Relaxed crystal structures

HfBCl (P-3m1), relaxed in r2SCAN:
{"group": "P-3m1", "cell": {"a": 3.251, "c": 10.284}, "sites": [["Hf", "2c", 0, 0, 0.1575], ["B", "2d", "1/3", "2/3", 0], ["Cl", "2d", "1/3", "2/3", 0.3332]]}

Hf3ON2 (R-3m), relaxed in r2SCAN:
{"group": "R-3m", "cell": {"a": 3.131, "c": 24.813}, "sites": [["Hf", "3a", 0, 0, 0], ["Hf", "6c", 0, 0, 0.2263], ["N", "6c", 0, 0, 0.3854], ["O", "3b", 0, 0, 0.5]]}

Hf2NbN3 (R3m), relaxed in r2SCAN:
{"group": "R3m", "cell": {"a": 3.104, "c": 24.356}, "sites": [["Hf", "3a", 0, 0, 0], ["Hf", "3a", 0, 0, 0.7741], ["Nb", "3a", 0, 0, 0.2213], ["N", "3a", 0, 0, 0.3834], ["N", "3a", 0, 0, 0.4999], ["N", "3a", 0, 0, 0.6103]]}

Hf2TaN3 (R3m), relaxed in r2SCAN:
{"group": "R3m", "cell": {"a": 3.094, "c": 24.395}, "sites": [["Hf", "3a", 0, 0, 0], ["Hf", "3a", 0, 0, 0.7741], ["Ta", "3a", 0, 0, 0.2214], ["N", "3a", 0, 0, 0.3836], ["N", "3a", 0, 0, 0.5006], ["N", "3a", 0, 0, 0.6099]]}

Hf3N2S (R-3m), relaxed in r2SCAN:
{"group": "R-3m", "cell": {"a": 3.238, "c": 26.613}, "sites": [["Hf", "3a", 0, 0, 0], ["Hf", "6c", 0, 0, 0.2354], ["N", "6c", 0, 0, 0.3801], ["S", "3b", 0, 0, 0.5]]}

Hf2TiCS2 (R-3m), relaxed in r2SCAN:
{"group": "R-3m", "cell": {"a": 3.346, "c": 27.628}, "sites": [["C", "3a", 0, 0, 0], ["Hf", "6c", 0, 0, 0.3773], ["S", "6c", 0, 0, 0.2233], ["Ti", "3b", 0, 0, 0.5]]}

Hf2TiCS2 (R3m), relaxed in r2SCAN:
{"group": "R3m", "cell": {"a": 3.335, "c": 27.812}, "sites": [["C", "3a", 0, 0, 0], ["Hf", "3a", 0, 0, 0.3744], ["S", "3a", 0, 0, 0.7738], ["Ti", "3a", 0, 0, 0.4971], ["S", "3a", 0, 0, 0.8866], ["Hf", "3a", 0, 0, 0.6192]]}

Hf2TiCS2 (R-3m), relaxed in r2SCAN:
{"group": "R-3m", "cell": {"a": 3.306, "c": 28.286}, "sites": [["C", "3a", 0, 0, 0], ["Hf", "6c", 0, 0, 0.3778], ["S", "6c", 0, 0, 0.1108], ["Ti", "3b", 0, 0, 0.5]]}

HfSiS (I4/mmm), relaxed in PBEsol:
{"group": "I4/mmm", "cell": {"a": 3.506, "c": 15.856}, "sites": [["Hf", "4e", 0, 0, 0.1368], ["Si", "4c", 0, 0.5, 0], ["S", "4e", 0, 0, 0.3086]]}

HfSiS (P4/nmm), relaxed in PBEsol:
{"group": "P4/nmm", "origin": 2, "cell": {"a": 3.497, "c": 7.941}, "sites": [["Hf", "2c", 0.25, 0.25, 0.2698], ["Si", "2a", 0.75, 0.25, 0], ["S", "2c", 0.25, 0.25, 0.619]]}

Hf2NbP2N (R3m), relaxed in r2SCAN:
{"group": "R3m", "cell": {"a": 3.352, "c": 27.885}, "sites": [["N", "3a", 0, 0, 0], ["Hf", "3a", 0, 0, 0.373], ["P", "3a", 0, 0, 0.7709], ["Nb", "3a", 0, 0, 0.4957], ["P", "3a", 0, 0, 0.8868], ["Hf", "3a", 0, 0, 0.6177]]}
